Relaxed surfaces of La3Al5O12 (Ia-3d)

Miller indices refer to the conventional cell with roughly a = 12.5 Å. A slab's termination, or an adsorbate's site, needn't be the most stable one. Unless it was free, the lattice is the bulk crystal's, which may come from another functional.

A (100) slab with AlLa7O10 beyond the crystal's formula (Al96La64O238, net moment 4 μB), relaxed in r2SCAN:
398
Lattice="12.4001 0 0 0 24.8003 0 0 0 31.1402" pbc="T T F"
La 9.221 6.102 7.717
La 3.198 12.425 7.703
La 3.105 0.006 7.845
La 9.323 18.585 7.838
O 0.871 0.476 8.218
O 6.966 5.684 8.178
O 11.45 6.697 8.193
O 5.423 11.909 8.219
O 0.873 12.881 8.241
O 7.087 18.117 8.205
O 11.555 19.075 8.204
O 5.338 24.309 8.207
O 11.128 15.067 8.949
O 11.148 2.652 8.998
O 4.886 3.516 8.973
O 3.819 7.743 9.02
O 1.236 8.849 9.019
O 7.615 9.816 8.997
O 4.976 15.935 9.009
O 1.273 21.268 8.969
O 7.468 22.119 8.971
O 8.572 1.537 9.072
O 2.347 4.694 9.087
O 8.654 13.811 9.13
O 2.397 17.031 9.067
O 3.821 20.125 9.064
O 10.02 23.256 9.059
La 6.128 7.725 9.205
La 6.242 1.575 9.322
La 12.382 4.659 9.297
Al 12.211 7.805 9.335
La 6.231 13.959 9.295
La 0.074 17.021 9.307
La 6.157 20.167 9.315
La 12.354 23.229 9.316
Al 0.071 1.539 9.433
Al 6.209 4.647 9.418
La 0.282 10.89 9.352
Al 6.198 10.863 9.437
Al 0.041 13.94 9.423
Al 6.301 17.055 9.419
Al 12.355 20.134 9.421
Al 6.145 23.258 9.42
Al 9.402 3.024 9.644
Al 3.073 9.246 9.627
Al 3.224 15.541 9.642
O 3.544 1.289 9.679
Al 3.157 3.185 9.67
O 9.753 4.862 9.708
Al 9.064 9.062 9.74
O 10.891 9.137 9.658
O 2.689 11.104 9.701
O 3.593 13.686 9.692
Al 9.413 15.381 9.659
O 9.778 17.289 9.674
O 8.857 19.887 9.664
Al 3.011 21.617 9.662
Al 9.213 21.771 9.658
O 2.65 23.494 9.673
O 8.732 7.34 9.771
O 1.306 2.641 10.041
O 4.966 9.75 10.017
O 7.56 15.93 9.975
O 11.106 21.22 10.038
O 4.904 22.161 10.038
O 7.452 3.568 10.054
O 1.277 15.015 10.068
O 11.863 0.364 10.63
O 5.631 5.858 10.604
La 3.06 6.228 10.641
O 0.409 6.679 10.604
O 11.784 12.734 10.596
O 5.687 18.213 10.628
O 0.56 18.96 10.62
O 6.745 24.422 10.626
La 9.302 0.007 10.657
O 6.779 12.025 10.658
La 3.118 18.579 10.656
La 9.252 12.395 10.801
Al 9.27 6.091 10.928
Al 3.136 12.414 10.89
Al 9.318 18.591 10.889
Al 3.099 24.793 10.904
O 9.76 2.524 11.338
O 3.56 3.68 11.344
O 2.657 8.757 11.312
O 8.867 9.842 11.327
O 9.782 14.892 11.346
O 3.58 16.048 11.333
O 2.629 21.123 11.338
O 8.829 22.257 11.335
O 5.738 1.814 11.899
O 11.928 4.401 11.889
O 6.67 8.018 11.899
O 0.446 10.562 11.87
O 5.781 14.227 11.901
O 11.955 16.768 11.894
O 6.65 20.416 11.894
O 0.451 22.971 11.894
O 1.835 0.527 12.026
O 10.522 6.782 12.013
O 4.386 11.878 12.033
O 1.824 12.895 11.999
O 8.047 18.053 12.011
O 10.576 19.123 12.017
O 4.364 24.259 12.029
O 8.012 5.608 12.076
Al 6.208 0.002 12.439
Al 12.395 -0.002 12.441
Al 6.18 6.195 12.437
Al 12.376 6.218 12.42
Al 12.397 12.398 12.449
Al 0.018 18.592 12.437
Al 6.192 18.608 12.44
La 7.739 3.037 12.507
La 1.539 3.174 12.504
La 4.673 9.23 12.503
Al 1.537 9.308 12.548
Al 6.201 12.408 12.457
La 7.756 15.478 12.501
La 1.561 15.556 12.498
La 4.647 21.647 12.505
La 10.854 21.762 12.5
Al 4.672 3.083 12.563
Al 10.875 3.116 12.557
Al 7.722 9.276 12.576
La 10.863 9.362 12.568
Al 4.692 15.479 12.562
Al 10.896 15.504 12.563
Al 1.518 21.709 12.563
Al 7.715 21.683 12.559
O 8.017 0.53 12.824
O 1.797 5.693 12.792
O 4.371 6.749 12.815
O 10.576 11.853 12.847
O 8.058 12.943 12.822
O 1.825 18.051 12.824
O 4.385 19.134 12.823
O 10.585 24.255 12.824
O 12.014 1.837 13.047
O 0.382 8.051 13.049
O 12.019 14.208 13.039
O 5.793 4.372 13.052
O 6.612 10.577 13.05
O 5.817 16.771 13.054
O 0.388 20.421 13.05
O 6.586 22.965 13.055
O 3.516 2.511 13.794
O 9.727 3.688 13.794
O 8.883 8.734 13.802
O 2.678 9.884 13.782
O 3.536 14.909 13.792
O 9.738 16.073 13.789
O 8.87 21.111 13.789
O 2.67 22.277 13.797
Al 3.087 6.204 13.928
Al 3.103 18.597 13.94
Al 9.302 24.797 13.935
La 3.098 0.006 14.043
La 3.098 12.394 14.036
Al 9.31 12.404 13.985
La 9.31 18.603 14.02
La 9.288 6.194 14.053
O 5.655 0.441 14.292
O 11.844 5.772 14.28
O 6.739 6.649 14.289
O 0.541 11.948 14.277
O 5.672 12.843 14.283
O 11.854 18.152 14.282
O 6.751 19.04 14.285
O 0.551 24.36 14.284
O 7.473 2.682 15.023
O 1.269 3.522 15.016
O 4.927 8.886 15.015
O 11.125 9.725 15.01
O 7.475 15.082 15.007
O 1.269 15.917 15.017
O 4.928 21.279 15.022
O 11.134 22.114 15.015
O 9.854 1.264 15.095
O 3.64 4.934 15.086
O 2.542 7.471 15.094
O 8.746 11.138 15.118
O 9.86 13.673 15.121
O 3.655 17.331 15.104
O 2.551 19.862 15.106
O 8.753 23.524 15.095
La 0.004 1.531 15.573
Al 6.207 1.553 15.578
Al 3.1 3.1 15.57
Al 9.3 3.1 15.57
Al 12.393 4.647 15.562
La 6.196 4.669 15.567
La 0.003 7.724 15.583
Al 6.194 7.755 15.575
Al 3.099 9.296 15.565
Al 9.293 9.296 15.589
Al 0.001 10.844 15.575
La 6.191 10.87 15.583
La 0.007 13.93 15.575
Al 6.204 13.959 15.572
Al 3.1 15.5 15.57
Al 9.3 15.5 15.57
Al 12.397 17.042 15.568
La 6.193 17.07 15.565
La 0.009 20.13 15.557
Al 6.199 20.156 15.565
Al 3.101 21.704 15.575
Al 9.307 21.704 15.551
Al 0.006 23.245 15.565
La 6.197 23.277 15.557
O 8.747 4.936 16.045
O 9.847 7.476 16.045
O 3.649 11.139 16.034
O 2.545 13.669 16.036
O 8.741 17.327 16.02
O 9.855 19.863 16.023
O 3.659 23.529 16.046
O 2.56 1.266 16.054
O 4.931 2.678 16.124
O 11.128 3.518 16.117
O 7.466 8.886 16.125
O 1.272 9.721 16.119
O 4.931 15.084 16.123
O 11.126 15.919 16.133
O 7.475 21.276 16.13
O 1.273 22.115 16.125
O 0.545 5.759 16.848
O 6.756 0.428 16.86
O 5.649 6.641 16.856
O 11.849 11.96 16.855
O 6.747 12.848 16.858
O 0.528 18.157 16.857
O 5.659 19.052 16.863
O 11.861 24.352 16.851
La 9.312 0.006 17.088
La 3.102 6.194 17.097
La 9.29 12.397 17.12
La 3.102 18.607 17.104
Al 9.298 6.203 17.205
Al 3.097 12.403 17.2
Al 9.291 18.596 17.155
Al 3.113 24.796 17.213
O 8.873 2.513 17.346
O 2.684 3.689 17.346
O 3.53 8.723 17.343
O 2.664 16.091 17.348
O 9.717 22.266 17.338
O 9.73 9.889 17.351
O 8.862 14.928 17.351
O 3.522 21.116 17.358
O 0.407 1.828 18.088
O 6.586 4.364 18.093
O 12.014 8.035 18.085
O 5.812 10.58 18.09
O 0.383 14.229 18.086
O 6.581 16.792 18.102
O 11.988 20.423 18.09
O 5.818 22.95 18.091
O 4.403 0.507 18.348
O 10.583 5.671 18.316
O 8.015 6.745 18.316
O 1.815 11.866 18.317
O 4.375 12.949 18.317
O 10.542 18.057 18.318
O 8.024 19.147 18.293
O 1.83 24.251 18.325
La 4.661 3.026 18.636
Al 1.528 3.117 18.577
Al 7.725 3.084 18.583
La 10.861 3.163 18.634
La 7.746 9.239 18.641
Al 4.683 9.291 18.578
Al 10.885 9.317 18.581
La 1.553 9.354 18.635
La 4.64 15.444 18.642
Al 1.508 15.521 18.578
Al 7.704 15.496 18.577
La 10.845 15.523 18.64
La 7.737 21.638 18.572
Al 4.663 21.693 18.592
Al 10.879 21.725 18.565
La 1.527 21.771 18.637
Al 0.02 0.005 18.703
Al 6.206 6.202 18.699
Al 12.392 6.198 18.701
Al 0.008 12.392 18.7
Al 6.182 12.409 18.703
Al -0.001 18.593 18.683
Al 6.203 18.602 18.691
Al 6.224 24.783 18.72
O 10.588 0.592 19.064
O 4.365 5.673 19.114
O 1.836 6.741 19.111
O 8.025 11.877 19.124
O 10.554 12.947 19.129
O 4.376 18.106 19.141
O 1.814 19.123 19.107
O 8.079 24.219 19.127
O 0.462 4.386 19.241
O 5.749 8.029 19.246
O 11.95 10.585 19.246
O 6.645 14.232 19.246
O 0.419 16.773 19.239
O 11.93 22.982 19.241
O 6.672 1.799 19.251
O 5.754 20.438 19.27
O 2.64 2.52 19.796
O 8.84 3.676 19.802
O 9.771 8.743 19.806
O 3.571 9.877 19.802
O 2.621 14.952 19.807
O 8.819 16.108 19.794
O 9.733 21.159 19.813
O 3.543 22.243 19.828
Al 9.331 0.109 20.212
Al 3.102 6.207 20.236
Al 3.064 18.587 20.25
Al 9.283 12.409 20.251
La 9.348 18.605 20.339
O 0.569 0.342 20.537
O 6.737 5.836 20.51
La 9.298 6.193 20.484
O 11.855 6.578 20.514
O 5.64 12.04 20.52
La 3.082 12.422 20.484
O 0.513 12.787 20.512
O 6.816 18.266 20.544
O 11.822 18.975 20.482
O 5.791 24.321 20.536
La 3.14 24.772 20.499
O 11.148 2.632 21.086
O 4.894 3.559 21.1
O 1.296 8.839 21.102
O 7.494 9.781 21.102
O 4.923 15.985 21.072
O 1.234 21.251 21.123
O 11.041 15.07 21.165
O 8.847 1.338 21.432
O 2.607 17.314 21.448
O 3.511 19.897 21.439
Al 9.536 21.938 21.4
O 9.868 23.66 21.37
Al 3.043 3.015 21.47
Al 9.198 3.176 21.496
O 2.656 4.911 21.461
O 3.55 7.506 21.467
Al 9.387 9.23 21.482
Al 3.189 9.383 21.478
O 9.743 11.114 21.476
O 8.823 13.712 21.466
Al 2.976 15.459 21.498
Al 9.187 15.62 21.481
Al 3.127 21.755 21.513
O 7.709 21.864 21.482
Al 12.391 1.553 21.722
Al 6.129 4.661 21.707
Al 0.055 7.742 21.72
Al 6.246 10.866 21.72
Al 12.299 13.946 21.721
Al 6.159 17.06 21.717
Al 0.002 20.137 21.704
La 6.218 1.541 21.843
La 12.359 4.625 21.818
La 6.246 7.772 21.824
La 0.043 10.834 21.826
La 6.126 13.98 21.833
La 12.37 17.041 21.845
La 5.918 20.11 21.789
Al 6.389 23.196 21.805
La 0.072 23.275 21.935
O 9.947 17.19 22.01
O 3.853 1.506 22.054
O 7.452 3.548 22.142
O 10.028 4.663 22.068
O 8.58 7.745 22.082
O 2.379 10.875 22.076
O 3.803 13.969 22.073
O 1.224 15.065 22.131
O 10.985 21.184 22.143
O 4.964 22.152 22.121
O 2.381 23.257 22.12
O 1.314 2.684 22.168
O 11.132 8.881 22.169
O 4.927 9.732 22.172
O 7.473 15.934 22.191
O 5.329 5.724 22.922
O 0.862 6.691 22.933
O 7.045 11.926 22.936
O 11.513 12.883 22.936
O 5.327 18.119 22.899
O 0.777 19.091 22.921
O 7.15 24.303 22.947
O 11.634 0.516 22.962
La 3.095 6.194 23.296
La 9.277 12.415 23.303
La 9.379 0.099 23.424
La 3.002 18.576 23.437

A (100) slab with Al3La5O10 beyond the crystal's formula (Al98La62O238), relaxed in r2SCAN:
398
Lattice="12.4001 0 0 0 24.8003 0 0 0 31.1402" pbc="T T F"
La 12.391 3.078 7.845
La 6.214 9.263 7.832
Al 0.204 21.156 7.771
La 6.16 21.775 7.796
O 5.713 11.483 8.147
O 0.438 19.315 8.099
O 0.475 5.311 8.237
O 6.684 7.01 8.226
O 6.676 19.571 8.169
O 5.701 24.006 8.231
O 11.891 0.879 8.26
O 9.606 10.811 8.778
O 3.565 13.62 8.916
O 8.826 17.52 8.856
O 3.465 1.254 9.015
O 8.869 4.901 9.008
O 2.659 7.427 8.992
O 1.572 9.999 9.027
O 2.901 19.979 9.008
O 11.078 21.181 8.959
O 1.378 22.154 8.974
O 9.731 23.59 8.972
O 7.72 2.384 9.12
O 4.659 3.783 9.1
La 7.819 12.502 9.113
O 7.97 14.793 9.053
O 4.622 16.202 9.074
O 10.895 8.467 9.204
La 4.665 18.519 9.215
La 7.745 0.058 9.342
La 4.622 6.111 9.336
La 1.596 12.417 9.346
La 10.918 18.612 9.287
La 1.511 24.747 9.27
Al 1.546 6.095 9.443
Al 7.722 6.202 9.443
La 10.844 6.153 9.378
Al 4.688 12.314 9.373
Al 7.76 18.832 9.367
Al 1.578 18.875 9.393
Al 4.618 24.75 9.433
Al 10.846 0.081 9.476
Al 3.05 9.202 9.636
Al 9.296 9.201 9.618
Al 3.073 15.371 9.555
Al 9.218 15.935 9.569
Al 9.455 21.864 9.596
O 7.539 22.205 9.644
O 1.277 2.611 9.703
Al 3.154 2.994 9.701
Al 9.222 3.164 9.717
O 11.104 3.54 9.715
O 4.883 8.824 9.651
O 7.446 9.668 9.696
O 1.309 14.877 9.681
O 10.995 16.043 9.713
O 4.957 21.355 9.688
Al 3.066 21.648 9.666
O 2.473 17.394 9.778
O 8.987 20.017 9.896
O 3.445 23.482 9.936
O 3.561 11.119 10.029
O 9.76 1.313 10.105
O 2.626 4.857 10.068
O 8.802 7.457 10.077
Al 10.467 11.55 10.136
O 9.741 13.087 10.244
O 5.904 12.933 10.526
O 12.121 11.664 10.608
La 6.194 15.483 10.615
O 6.616 18.142 10.565
O 5.771 0.542 10.661
La 6.186 3.087 10.722
O 6.564 5.626 10.66
O 0.401 6.679 10.672
La 0.155 9.163 10.668
Al 12.373 15.464 10.711
O 0.402 19.21 10.715
O 12.043 24.261 10.659
Al 0.001 3.079 10.939
Al 6.159 9.273 10.906
La 12.399 21.726 10.915
Al 6.25 21.758 10.87
O 9.891 10.037 11.205
O 2.582 8.806 11.328
O 3.647 15.036 11.253
O 8.682 16.051 11.276
O 2.526 21.275 11.346
O 9.906 22.199 11.313
O 3.653 2.623 11.382
O 8.735 3.575 11.391
O 4.367 19.054 11.845
O 1.821 0.443 11.934
O 10.58 5.748 11.932
O 4.381 6.621 11.914
O 1.833 12.81 11.867
O 11.879 14.186 11.937
O 0.508 16.742 11.941
O 10.567 18.204 11.89
O 8.018 24.362 11.908
O 6.718 8.022 12.037
O 5.623 10.546 12.013
O 7.954 11.923 11.993
O 6.774 20.47 11.979
O 5.661 22.992 12.017
O 11.869 1.828 12.075
O 0.532 4.342 12.068
Al 0.033 12.376 12.44
Al 6.2 12.407 12.404
La 9.231 13.967 12.395
La 3.098 17.056 12.374
Al 6.191 18.602 12.382
Al 12.389 18.588 12.44
Al 0.011 0.021 12.495
Al 6.196 0.019 12.475
Al 0.006 6.174 12.487
Al 6.194 6.184 12.474
La 9.377 7.749 12.515
La 3.062 10.843 12.505
Al 3.087 13.924 12.49
Al 9.309 17.109 12.529
Al 3.12 20.12 12.545
La 9.339 20.17 12.487
Al 3.075 1.514 12.609
La 9.232 1.557 12.574
La 3.162 4.633 12.564
Al 9.32 4.683 12.615
Al 3.127 7.697 12.579
Al 9.227 10.919 12.637
La 3.057 23.268 12.552
Al 9.298 23.3 12.555
O 5.656 16.782 12.731
O 11.841 8.007 12.838
O 0.562 10.549 12.835
O 6.715 14.23 12.763
O 6.733 1.82 12.877
O 5.674 4.377 12.883
O 11.848 20.443 12.912
O 0.543 23 12.92
O 10.575 12.003 13.024
O 4.378 12.799 12.985
O 8.022 18.239 13.024
O 1.833 18.993 13.043
O 4.369 0.392 13.093
O 8.056 5.849 13.078
O 1.832 6.584 13.078
O 10.579 24.419 13.074
O 2.52 15.082 13.718
O 9.879 15.929 13.729
O 3.687 8.858 13.801
O 8.731 9.686 13.778
O 3.674 21.273 13.784
O 8.74 22.141 13.779
O 2.521 2.66 13.852
O 9.887 3.538 13.851
Al 6.185 15.514 13.877
La 12.395 15.483 13.924
Al 6.201 3.097 14.015
Al 0.001 9.292 13.953
La 6.185 9.294 14.041
La 6.2 21.707 13.998
Al 12.396 21.711 14.032
La 0.003 3.091 14.098
O 5.753 19.156 14.231
O 0.446 0.56 14.342
O 11.963 5.643 14.309
O 5.759 6.743 14.313
O 6.613 11.836 14.292
O 0.448 12.935 14.25
O 11.958 18.035 14.254
O 6.646 24.253 14.312
O 3.518 17.331 14.935
O 9.724 7.467 15.036
O 2.688 11.128 15.004
O 8.871 13.663 14.96
O 4.928 14.954 15.047
O 7.46 16.056 15.038
O 9.722 19.878 14.996
O 2.678 23.539 15.035
O 8.887 1.276 15.069
O 3.524 4.918 15.065
O 1.269 8.744 15.108
O 11.123 9.846 15.103
O 1.276 21.15 15.145
O 4.936 2.549 15.174
O 7.475 3.659 15.162
O 11.127 22.265 15.162
Al 1.556 12.4 15.542
La 4.665 12.414 15.534
Al 7.747 12.407 15.543
La 10.866 12.418 15.538
Al 3.095 15.513 15.496
Al 9.296 15.494 15.501
La 1.531 18.581 15.532
Al 4.639 18.595 15.51
La 7.728 18.599 15.521
Al 10.846 18.6 15.536
Al 1.561 0.005 15.63
La 4.669 0.019 15.608
Al 7.754 0 15.604
La 10.872 0.001 15.619
Al 3.105 3.087 15.645
Al 9.304 3.107 15.639
La 1.535 6.186 15.606
Al 4.644 6.2 15.598
La 7.734 6.182 15.602
Al 10.853 6.193 15.597
Al 3.1 9.3 15.57
Al 9.3 9.3 15.57
Al 3.1 21.7 15.57
Al 9.3 21.7 15.57
O 7.477 8.754 16.038
O 4.931 9.856 16.032
O 11.125 14.941 15.979
O 1.264 16.051 15.966
O 7.473 21.135 15.978
O 4.924 22.25 15.995
O 11.14 2.544 16.102
O 1.272 3.646 16.094
O 3.512 7.472 16.136
O 8.876 11.133 16.105
O 2.676 13.682 16.075
O 9.714 17.324 16.071
O 3.522 19.861 16.105
O 8.878 23.522 16.144
O 2.682 1.27 16.206
O 9.729 4.937 16.18
O 11.987 6.764 16.849
O 0.441 11.857 16.827
O 6.637 12.957 16.831
O 5.755 18.041 16.798
O 11.955 19.148 16.828
O 6.642 0.565 16.886
O 5.752 5.665 16.89
O 0.447 24.244 16.909
La 6.197 15.509 17.042
La 0.015 9.306 17.099
Al -0.001 15.503 17.125
La 0 21.694 17.142
Al 6.204 21.69 17.108
La 6.205 3.118 17.216
Al 6.199 9.308 17.187
Al 0.015 3.086 17.263
O 2.513 9.742 17.339
O 8.714 15.062 17.289
O 3.679 15.941 17.288
O 8.721 2.671 17.411
O 3.68 3.519 17.422
O 9.869 8.914 17.363
O 9.86 21.259 17.361
O 2.526 22.128 17.356
O 1.831 18.208 18.047
O 10.578 0.362 18.116
O 8.025 6.597 18.117
O 4.368 12.016 18.062
O 10.545 12.751 18.062
O 8.022 18.982 18.066
O 4.368 24.407 18.097
O 1.822 5.801 18.156
O 5.657 20.401 18.221
O 6.753 22.958 18.229
O 5.638 8.052 18.305
O 6.759 10.593 18.302
O 0.526 14.223 18.257
O 11.867 16.78 18.263
O 0.544 1.818 18.409
O 11.885 4.371 18.377
Al 9.373 7.681 18.504
Al 9.28 13.918 18.525
Al 3.125 17.086 18.531
Al 9.292 1.491 18.611
Al 3.113 4.676 18.65
La 3.138 7.757 18.635
Al 3.073 10.903 18.561
La 9.223 10.851 18.625
La 3.038 13.967 18.576
La 9.368 17.044 18.567
Al 6.189 18.58 18.645
La 3.143 20.132 18.588
Al 9.302 20.1 18.585
Al 3.08 23.28 18.595
Al 6.211 0.013 18.7
La 9.369 4.633 18.745
Al 0 6.194 18.737
Al 6.167 6.224 18.701
Al 0.006 12.416 18.666
Al 6.194 12.426 18.653
Al 0.004 18.581 18.665
La 9.262 23.23 18.653
Al 0.009 -0.002 18.758
La 3.102 1.544 18.766
O 10.646 6.677 19.147
O 0.578 8.054 19.127
O 11.882 10.579 19.103
O 5.668 14.259 19.072
O 6.731 16.772 19.065
O 0.539 20.408 19.123
O 5.692 1.858 19.2
O 6.721 4.414 19.203
O 1.82 11.979 19.226
O 8.02 12.852 19.208
O 4.379 18.157 19.206
O 10.582 19.038 19.232
O 11.826 22.93 19.161
O 8.033 0.397 19.25
O 4.367 5.79 19.274
O 1.833 24.346 19.296
O 9.865 15.025 19.749
O 3.618 9.795 19.813
O 2.548 15.977 19.759
O 8.694 21.201 19.827
O 3.674 22.126 19.794
O 9.919 2.549 19.864
O 2.553 3.565 19.887
O 8.709 8.564 19.936
Al 0.041 9.327 20.234
Al 6.199 15.521 20.202
La 6.202 21.674 20.225
Al 12.35 21.643 20.27
Al 6.227 3.136 20.429
La 0.014 15.513 20.418
O 5.798 24.191 20.425
La 0.006 3.117 20.525
O 6.48 6.936 20.532
La 6.045 9.437 20.472
O 5.799 11.921 20.468
O 12.036 12.974 20.48
O 0.429 18.058 20.479
O 6.557 19.139 20.481
O 11.984 0.458 20.576
O 0.296 5.667 20.614
O 8.86 5.513 20.896
Al 8.133 7.05 21.004
O 8.84 17.287 21.035
O 2.639 7.481 21.111
O 9.799 11.143 21.063
O 3.574 13.743 21.073
O 2.755 19.918 21.204
O 9.613 23.383 21.244
O 3.727 1.206 21.362
O 7.605 2.558 21.427
O 11.154 8.933 21.444
O 7.496 15.06 21.425
Al 9.378 15.437 21.423
Al 3.046 15.606 21.439
O 4.923 15.99 21.437
O 4.891 3.723 21.459
Al 3.15 9.398 21.504
Al 9.304 9.399 21.522
O 1.317 9.776 21.489
O 11.061 21.196 21.496
Al 9.145 21.536 21.544
Al 3.134 21.753 21.474
O 1.243 22.046 21.452
Al 9.383 2.665 21.571
Al 3.127 3.229 21.586
Al 10.879 12.398 21.697
Al 4.654 12.505 21.698
Al 7.754 18.52 21.664
Al 1.583 18.65 21.708
Al 4.622 24.526 21.747
La 4.604 6.183 21.794
Al 1.512 6.287 21.767
La 7.756 12.447 21.762
La 1.578 12.489 21.805
La 10.855 18.542 21.798
Al 10.84 24.568 21.773
La 1.535 0.081 21.925
O 7.705 10.134 21.937
La 4.689 18.653 21.87
La 7.682 24.789 21.853
La 10.782 6.098 22.027
O 1.541 14.817 22.04
O 10.88 16.217 22.02
O 1.578 2.398 22.066
O 10.63 3.807 22.087
O 4.628 8.601 22.114
O 3.541 11.173 22.148
O 9.732 13.699 22.132
O 2.735 17.346 22.125
O 3.299 23.422 22.132
O 2.635 4.98 22.225
O 8.869 19.811 22.168
O 4.822 21.247 22.166
O 7.522 22.219 22.181
O 9.774 1.08 22.284
O 8.994 7.789 22.362
O 11.916 11.59 22.914
O 5.725 13.289 22.903
O 6.709 17.721 22.88
O 0.499 19.394 22.909
O 0.488 7.117 22.993
O 11.924 23.829 22.971
O 5.762 24.085 23.041
La 12.386 9.337 23.308
La 6.209 15.522 23.295
La 0.04 21.626 23.344
Al 5.997 22.244 23.369
